Relaxed crystal structures

SrCuSi3 (I4mm), relaxed in r2SCAN:
{"group": "I4mm", "cell": {"a": 4.269, "c": 9.829}, "sites": [["Sr", "2a", 0, 0, 0], ["Cu", "2a", 0, 0, 0.3646], ["Si", "2a", 0, 0, 0.6136], ["Si", "4b", 0, 0.5, 0.2486]]}

BaCuSi3 (I4mm), relaxed in r2SCAN:
{"group": "I4mm", "cell": {"a": 4.364, "c": 10.156}, "sites": [["Ba", "2a", 0, 0, 0], ["Cu", "2a", 0, 0, 0.3577], ["Si", "2a", 0, 0, 0.6203], ["Si", "4b", 0, 0.5, 0.2495]]}

SrCuGeSi2 (I4mm), relaxed in r2SCAN:
{"group": "I4mm", "cell": {"a": 4.325, "c": 9.966}, "sites": [["Sr", "2a", 0, 0, 0], ["Cu", "2a", 0, 0, 0.3551], ["Ge", "2a", 0, 0, 0.6074], ["Si", "4b", 0, 0.5, 0.2493]]}

NaZnSi3 (I4mm), relaxed in r2SCAN:
{"group": "I4mm", "cell": {"a": 4.198, "c": 10.107}, "sites": [["Na", "2a", 0, 0, 0], ["Zn", "2a", 0, 0, 0.3849], ["Si", "2a", 0, 0, 0.6226], ["Si", "4b", 0, 0.5, 0.2503]]}

LiSrSi3 (I4mm), relaxed in r2SCAN:
{"group": "I4mm", "cell": {"a": 4.248, "c": 10.634}, "sites": [["Sr", "2a", 0, 0, 0], ["Li", "2a", 0, 0, 0.3777], ["Si", "2a", 0, 0, 0.6232], ["Si", "4b", 0, 0.5, 0.2446]]}

SrAgSi3 (I4mm), relaxed in r2SCAN:
{"group": "I4mm", "cell": {"a": 4.402, "c": 10.192}, "sites": [["Sr", "2a", 0, 0, 0], ["Ag", "2a", 0, 0, 0.3736], ["Si", "2a", 0, 0, 0.625], ["Si", "4b", 0, 0.5, 0.2433]]}
